Relaxed surfaces of AlHfAs (P4/nmm)

Miller indices refer to the conventional cell with roughly a = 3.7 Å, c = 7.8 Å. A slab's termination, or an adsorbate's site, needn't be the most stable one. Unless it was free, the lattice is the bulk crystal's, which may come from another functional.

A (001) slab (4 Al, 4 As and 4 Hf atoms), relaxed in PBEsol:
12
Lattice="3.8035 0 0 0 3.8035 0 0 0 27.4904" pbc="T T F"
As 2.853 2.853 7.362
Hf 0.951 0.951 7.887
Al 2.853 0.951 10.057
Al 0.951 2.853 10.057
As 0.951 0.951 12.327
Hf 2.853 2.853 12.511
Hf 0.951 0.951 14.98
As 2.853 2.853 15.164
Al 2.853 0.951 17.433
Al 0.951 2.853 17.433
Hf 2.853 2.853 19.603
As 0.951 0.951 20.128
